Relaxed surfaces of Ti3MoSiB7 (Cmcm)

Miller indices refer to the conventional cell with roughly a = 3.2 Å, b = 44.7 Å, c = 3.0 Å. A slab's termination, or an adsorbate's site, needn't be the most stable one. Unless it was free, the lattice is the bulk crystal's, which may come from another functional.

A (010) slab with Si2 beyond the crystal's formula (28 B, 4 Mo, 6 Si and 12 Ti atoms), relaxed in r2SCAN:
50
Lattice="3.0514 0 0 0 6.4113 0 0 0 38.3131" pbc="T T F"
Si 0.763 0 7.439
Si 2.289 1.617 8.606
Si 2.289 4.795 8.606
Mo 0.763 3.206 9.994
Mo 0.763 0 10.078
B 2.289 1.604 10.839
B 2.289 4.808 10.839
B 0.763 1.603 11.737
B 0.763 4.808 11.737
Ti 2.289 0 12.616
Ti 2.289 3.206 12.582
B 0.763 1.607 13.485
B 0.763 4.805 13.485
B 2.289 1.607 14.352
B 2.289 4.804 14.352
Ti 0.763 0 15.23
Ti 0.763 3.206 15.232
B 2.289 1.604 16.103
B 2.289 4.807 16.103
B 0.763 1.604 16.973
B 0.763 4.808 16.973
Ti 2.289 0 17.846
Ti 2.289 3.206 17.847
B 0.763 1.603 18.722
B 0.763 4.808 18.722
B 2.289 1.603 19.591
B 2.289 4.809 19.591
Ti 0.763 0 20.466
Ti 0.763 3.206 20.467
B 2.289 1.602 21.34
B 2.289 4.809 21.34
B 0.763 1.601 22.21
B 0.763 4.81 22.21
Ti 2.289 0 23.081
Ti 2.289 3.206 23.083
B 0.763 1.599 23.961
B 0.763 4.813 23.961
B 2.289 1.599 24.828
B 2.289 4.812 24.828
Ti 0.763 0 25.731
Ti 0.763 3.206 25.697
B 2.289 1.603 26.576
B 2.289 4.809 26.576
B 0.763 1.602 27.474
B 0.763 4.809 27.474
Mo 2.289 3.206 28.235
Mo 2.289 0 28.319
Si 0.763 1.589 29.707
Si 0.763 4.822 29.707
Si 2.289 3.206 30.875

A (010) slab (14 B, 2 Mo, 2 Si and 6 Ti atoms), relaxed in r2SCAN:
24
Lattice="3.0514 0 0 0 3.2056 0 0 0 35.7445" pbc="T T F"
Si 2.289 0 7.371
Mo 0.763 1.603 8.776
B 2.289 0 9.551
B 0.763 0 10.457
Ti 2.289 1.603 11.313
B 0.763 0 12.202
B 2.289 0 13.069
Ti 0.763 1.603 13.945
B 2.289 0 14.818
B 0.763 0 15.689
Ti 2.289 1.603 16.563
B 0.763 0 17.438
B 2.289 0 18.307
Ti 0.763 1.603 19.182
B 2.289 0 20.056
B 0.763 0 20.926
Ti 2.289 1.603 21.799
B 0.763 0 22.676
B 2.289 0 23.542
Ti 0.763 1.603 24.432
B 2.289 0 25.287
B 0.763 0 26.193
Mo 2.289 1.603 26.969
Si 0.763 0 28.374

A (010) slab with B14Mo2Ti6 beyond the crystal's formula (56 B, 8 Mo, 6 Si and 24 Ti atoms), relaxed in r2SCAN:
94
Lattice="4.4257 0 0 0.218 4.4204 0 0 0 58.0733" pbc="T T F"
Si 3.9 0.553 7.473
Mo 1.687 0.553 8.796
Mo 4.009 2.763 8.796
B 1.796 2.763 9.478
B 3.9 0.553 9.584
B 2.837 1.669 10.445
B 0.755 3.856 10.445
Ti 0.639 1.661 11.31
Ti 2.953 3.864 11.31
B 2.846 1.66 12.2
B 0.746 3.866 12.2
B 3.9 0.553 13.067
B 1.796 2.763 13.071
Ti 1.687 0.553 13.942
Ti 4.009 2.763 13.942
B 3.9 0.553 14.814
B 1.796 2.763 14.817
B 2.848 1.657 15.689
B 0.744 3.868 15.689
Ti 0.635 1.658 16.562
Ti 2.956 3.867 16.562
B 2.848 1.658 17.436
B 0.744 3.868 17.436
B 3.9 0.553 18.308
B 1.796 2.763 18.308
Ti 1.687 0.553 19.184
Ti 4.009 2.763 19.184
B 3.9 0.553 20.056
B 1.796 2.763 20.056
B 2.848 1.658 20.929
B 0.744 3.868 20.929
Ti 0.635 1.658 21.799
Ti 2.957 3.868 21.799
B 2.848 1.658 22.681
B 0.744 3.868 22.681
B 3.9 0.553 23.549
B 1.796 2.763 23.549
Ti 1.687 0.553 24.435
Ti 4.009 2.763 24.435
B 3.9 0.553 25.293
B 1.796 2.763 25.293
B 2.848 1.658 26.17
B 0.744 3.868 26.17
Mo 0.635 1.658 27.064
Mo 2.957 3.868 27.064
Si 2.848 1.658 28.395
Si 0.744 3.868 28.395
Si 0.635 1.658 29.678
Si 2.957 3.868 29.678
Mo 2.848 1.658 31.01
Mo 0.744 3.868 31.01
B 0.635 1.658 31.903
B 2.957 3.868 31.903
B 1.687 0.553 32.78
B 4.009 2.763 32.78
Ti 3.9 0.553 33.639
Ti 1.796 2.763 33.639
B 1.687 0.553 34.524
B 4.009 2.763 34.524
B 0.635 1.658 35.392
B 2.957 3.868 35.392
Ti 2.848 1.658 36.274
Ti 0.744 3.868 36.274
B 0.635 1.658 37.144
B 2.957 3.868 37.144
B 1.687 0.553 38.017
B 4.009 2.763 38.017
Ti 3.9 0.553 38.889
Ti 1.796 2.763 38.889
B 1.687 0.553 39.765
B 4.009 2.763 39.765
B 0.635 1.657 40.637
B 2.957 3.868 40.637
Ti 2.847 1.657 41.511
Ti 0.744 3.868 41.511
B 0.635 1.658 42.385
B 2.957 3.868 42.385
B 1.687 0.553 43.256
B 4.009 2.763 43.259
Ti 3.9 0.553 44.131
Ti 1.796 2.763 44.131
B 1.687 0.553 45.002
B 4.009 2.763 45.007
B 0.637 1.655 45.873
B 2.955 3.87 45.873
Ti 2.844 1.654 46.764
Ti 0.748 3.872 46.764
B 0.646 1.646 47.629
B 2.946 3.88 47.629
B 4.009 2.763 48.489
B 1.687 0.553 48.596
Mo 3.9 0.553 49.278
Mo 1.796 2.763 49.278
Si 4.009 2.763 50.6
